Relaxed structures: I4/mmm Ba2ZrO4(001) on R-3c InF3(11-20)

5 cells of Ba2ZrO4(001) on 2 of InF3(11-20), with [1-10] along [1-10-1]; the film is strained by +2.7% and −3.1% in the plane and +0.5% along its normal. The learned potential PET-MAD placed the film on the substrate, for up to three pairs of terminations. DFT then relaxed up to 6 Å on each side of the interface, with the rest of the substrate held and the rest of the film rigid, and the same atoms of each slab alone.

The interface (30 Ba, 96 F, 32 In, 60 O and 15 Zr atoms), relaxed in r2SCAN+rVV10:
233
Lattice="5.7461 0 0 2.5005 15.1379 0 0 0 53.76" pbc="T T F"
F 3.531 0.507 6.587
F 4.781 8.075 6.587
F 2.766 3.134 6.704
F 4.016 10.703 6.704
F 3.808 5.659 7.754
F 5.059 13.228 7.754
In 3.325 3.781 8.431
In 4.289 7.566 8.378
In 4.576 11.35 8.431
In 5.54 15.135 8.378
F 3.219 1.873 9.288
F 6.029 6.965 9.319
F 4.469 9.441 9.288
F 7.279 14.534 9.319
F 1.592 4.413 9.355
F 2.842 11.982 9.355
F 4.576 4.265 10.013
F 3.035 7.103 9.965
F 5.826 11.834 10.013
F 4.285 14.672 9.965
F 0.319 1.905 10.212
F 1.57 9.474 10.212
In 0.036 0.006 11.01
In 6.333 3.791 11.039
In 1.286 7.575 11.01
In 7.583 11.36 11.039
F 6.682 5.687 11.803
F 7.933 13.256 11.803
F 3.984 0.559 11.909
F 2.4 3.23 11.902
F 5.234 8.128 11.909
F 3.65 10.799 11.902
F 1.115 0.599 12.665
F 5.269 3.182 12.693
F 2.366 8.168 12.665
F 6.519 10.751 12.693
F 3.811 5.677 12.779
F 5.061 13.246 12.779
In 2.873 0 13.585
In 3.498 3.785 13.585
In 4.123 7.569 13.585
In 4.748 11.353 13.585
F 3.186 1.892 14.39
F 4.436 9.461 14.39
F 1.705 4.384 14.453
F 5.916 6.969 14.453
F 2.956 11.953 14.453
F 7.166 14.538 14.453
F 0.313 1.892 15.32
F 4.579 4.384 15.258
F 3.043 6.969 15.258
F 1.563 9.461 15.32
F 5.829 11.953 15.258
F 4.293 14.538 15.258
In 0 0 16.126
In 0.625 3.785 16.126
In 1.25 7.569 16.126
In 1.875 11.353 16.126
F 0.938 5.677 16.932
F 2.188 13.246 16.932
F 3.953 0.6 16.994
F 2.418 3.185 16.994
F 5.204 8.169 16.994
F 3.668 10.754 16.994
F 1.08 0.6 17.799
F 5.291 3.185 17.799
F 2.33 8.169 17.799
F 6.541 10.754 17.799
F 3.811 5.677 17.862
F 5.061 13.246 17.862
In 2.873 0 18.667
In 3.498 3.785 18.667
In 4.123 7.569 18.667
In 4.748 11.353 18.667
F 3.186 1.892 19.473
F 1.705 4.384 19.535
F 5.916 6.969 19.535
F 4.436 9.461 19.473
F 2.956 11.953 19.535
F 7.166 14.538 19.535
F 4.579 4.384 20.341
F 3.043 6.969 20.341
F 5.829 11.953 20.341
F 4.293 14.538 20.341
F 0.313 1.892 20.403
F 1.563 9.461 20.403
In 0 0 21.209
In 0.625 3.785 21.209
In 1.25 7.569 21.209
In 1.875 11.353 21.209
F 3.947 0.628 22.024
F 2.422 3.083 21.968
F 0.985 5.654 21.996
F 3.721 10.74 21.99
F 7.92 13.246 21.985
F 5.37 8.118 22.467
F 2.505 8.079 22.814
F 1.019 0.506 22.944
F 5.259 3.155 22.862
F 6.675 10.731 22.943
F 5.124 13.2 22.865
F 3.828 5.686 23.151
In 3.426 3.738 23.637
In 4.815 11.295 23.647
In 5.377 15.101 23.648
In 4.097 7.561 24.096
F 1.531 4.102 24.392
F 3.024 12.106 24.357
F 3.184 1.822 24.497
F 7.135 14.366 24.482
F 3.869 9.678 24.662
F 6.775 9.137 25.128
F 5.648 6.782 25.178
F 5.898 11.745 25.358
F 0.322 1.545 25.458
F 4.266 4.135 25.483
F 4.561 14.412 25.462
In 2.034 10.82 25.648
F 2.822 7.173 25.669
In 6.162 3.584 26.02
In 2.614 14.631 26.057
F 2.398 12.641 26.761
F 1.215 5.236 26.908
In 6.854 7.603 26.893
F 5.048 8.543 27.211
F 2.192 9.761 27.354
F 5.732 2.952 27.833
F 5.742 0.099 27.909
O 1.438 7.331 28.873
Ba 4.126 7.606 29.498
Ba 1.402 4.615 29.603
Ba 6.91 10.919 29.596
O 4.216 11.14 29.649
O 1.761 1.707 29.723
Ba 4.356 1.687 29.688
O 4.082 4.667 29.66
O 6.694 13.576 29.729
Ba 4.018 13.776 29.708
O 2.676 9.192 31.306
O 5.675 6.251 31.486
O 5.583 9.199 31.45
O 0.044 0.149 31.624
Zr 4.084 10.731 31.614
Zr 1.482 1.664 31.707
O 5.74 3.191 31.681
Zr 4.257 4.707 31.659
O 2.756 6.252 31.671
Zr 1.301 7.733 31.73
Zr 6.878 13.755 31.743
O 2.916 0.119 31.825
O 2.604 12.23 31.777
O 2.88 3.193 31.91
O 5.484 12.223 31.97
Ba 4.35 1.629 33.696
Ba 1.381 4.645 33.673
Ba 4.178 7.713 33.661
O 7.035 7.831 33.721
Ba 6.968 10.759 33.686
Ba 4.004 13.8 33.702
O 4.348 4.89 33.825
O 4.022 10.464 33.781
O 1.398 1.647 33.87
O 6.972 13.823 33.891
O 4.326 1.656 36.311
O 1.379 4.684 36.311
O 4.177 7.711 36.311
O 6.976 10.739 36.311
O 4.028 13.766 36.311
Ba 1.453 1.659 36.441
Ba 4.252 4.686 36.441
Ba 1.304 7.714 36.441
Ba 4.103 10.741 36.441
Ba 6.902 13.769 36.441
O 0.053 0.142 38.434
O 2.926 0.145 38.435
Zr 4.326 1.658 38.434
O 2.851 3.17 38.434
O 5.725 3.172 38.435
Zr 1.379 4.685 38.434
O 2.777 6.2 38.435
O 5.65 6.197 38.434
Zr 4.177 7.713 38.434
O 2.702 9.225 38.434
O 5.576 9.228 38.435
Zr 6.976 10.74 38.434
O 2.628 12.255 38.435
O 5.501 12.253 38.434
Zr 4.028 13.768 38.434
Ba 1.454 1.659 40.427
Ba 4.252 4.686 40.427
Ba 1.304 7.714 40.427
Ba 4.103 10.742 40.427
Ba 6.902 13.769 40.427
O 4.327 1.658 40.559
O 1.379 4.686 40.559
O 4.178 7.713 40.559
O 6.976 10.741 40.559
O 4.029 13.769 40.559
O 1.45 1.661 43.032
O 4.248 4.688 43.032
O 1.301 7.716 43.032
O 4.099 10.743 43.032
O 6.898 13.771 43.032
Ba 4.326 1.66 43.17
Ba 1.379 4.687 43.17
Ba 4.177 7.715 43.17
Ba 6.976 10.743 43.17
Ba 4.028 13.77 43.17
O 0.05 0.148 45.173
O 2.923 0.144 45.185
Zr 1.453 1.659 45.184
O 2.848 3.176 45.173
O 5.721 3.171 45.185
Zr 4.251 4.686 45.184
O 2.774 6.199 45.185
O 5.647 6.203 45.173
Zr 1.304 7.714 45.184
O 2.699 9.231 45.173
O 5.572 9.227 45.185
Zr 4.102 10.741 45.184
O 2.625 12.254 45.185
O 5.498 12.258 45.173
Zr 6.901 13.769 45.184
Ba 4.332 1.662 47.14
Ba 1.384 4.689 47.14
Ba 4.183 7.717 47.14
Ba 6.981 10.745 47.14
Ba 4.033 13.772 47.14
O 1.448 1.656 47.253
O 4.246 4.684 47.253
O 1.299 7.711 47.253
O 4.097 10.739 47.253
O 6.896 13.767 47.253

The strained slab of I4/mmm Ba2ZrO4(001) alone (30 Ba, 60 O and 15 Zr atoms), relaxed in r2SCAN+rVV10:
105
Lattice="5.7461 0 0 2.5005 15.1379 0 0 0 30.72" pbc="T T F"
O 4.328 4.849 6.533
O 4.094 10.513 6.534
O 1.431 1.396 6.559
Ba 4.365 1.542 6.643
O 1.321 7.689 6.592
Ba 4.028 13.839 6.644
O 6.966 13.981 6.558
Ba 1.369 4.788 6.662
Ba 4.198 7.689 6.669
Ba 7.017 10.587 6.663
O 5.738 3.139 8.53
O 2.859 3.158 8.477
O 2.647 12.223 8.522
O 5.526 12.228 8.48
Zr 1.474 1.633 8.618
Zr 4.269 4.657 8.586
Zr 4.127 10.718 8.586
Zr 6.923 13.743 8.616
O 2.957 0.126 8.701
O 2.799 6.177 8.652
O 5.684 6.165 8.695
Zr 1.326 7.687 8.683
O 2.719 9.204 8.692
O 5.604 9.201 8.663
O 0.085 0.109 8.772
Ba 4.342 1.678 10.63
Ba 1.4 4.628 10.634
Ba 4.198 7.686 10.64
Ba 6.997 10.748 10.634
Ba 4.056 13.695 10.629
O 4.256 4.569 10.737
O 4.139 10.809 10.737
O 1.503 1.776 10.755
O 1.33 7.683 10.799
O 6.898 13.597 10.754
O 4.348 1.631 13.246
O 1.401 4.659 13.246
O 4.199 7.687 13.246
O 6.998 10.714 13.246
O 4.05 13.742 13.246
Ba 1.475 1.634 13.376
Ba 4.274 4.662 13.376
Ba 1.326 7.689 13.376
Ba 4.125 10.717 13.376
Ba 6.923 13.744 13.376
O 0.075 0.118 15.369
O 2.948 0.12 15.37
Zr 4.348 1.633 15.37
O 2.873 3.145 15.369
O 5.747 3.148 15.37
Zr 1.401 4.66 15.37
O 2.799 6.175 15.37
O 5.672 6.173 15.369
Zr 4.199 7.688 15.37
O 2.724 9.2 15.369
O 5.598 9.203 15.37
Zr 6.998 10.716 15.37
O 2.65 12.231 15.37
O 5.523 12.228 15.369
Zr 4.05 13.743 15.37
Ba 1.476 1.634 17.363
Ba 4.274 4.662 17.363
Ba 1.326 7.689 17.363
Ba 4.125 10.717 17.363
Ba 6.924 13.745 17.363
O 4.349 1.634 17.494
O 1.401 4.661 17.494
O 4.2 7.689 17.494
O 6.998 10.716 17.494
O 4.051 13.744 17.494
O 1.472 1.636 19.968
O 4.27 4.664 19.968
O 1.323 7.691 19.968
O 4.121 10.719 19.968
O 6.92 13.746 19.968
Ba 4.348 1.635 20.106
Ba 1.401 4.663 20.106
Ba 4.199 7.69 20.106
Ba 6.998 10.718 20.106
Ba 4.05 13.746 20.106
O 0.072 0.123 22.108
O 2.945 0.119 22.121
Zr 1.475 1.634 22.12
O 5.743 3.147 22.121
O 2.87 3.151 22.108
Zr 4.273 4.662 22.12
O 2.796 6.174 22.121
O 5.669 6.179 22.108
Zr 1.326 7.689 22.12
O 2.721 9.206 22.108
O 5.594 9.202 22.121
Zr 4.124 10.717 22.12
O 2.647 12.23 22.121
O 5.52 12.234 22.108
Zr 6.923 13.744 22.12
Ba 4.354 1.637 24.075
Ba 1.406 4.665 24.075
Ba 4.205 7.692 24.075
Ba 7.003 10.72 24.075
Ba 4.055 13.748 24.075
O 1.47 1.632 24.188
O 4.268 4.659 24.188
O 1.321 7.687 24.188
O 4.119 10.714 24.188
O 6.918 13.742 24.188
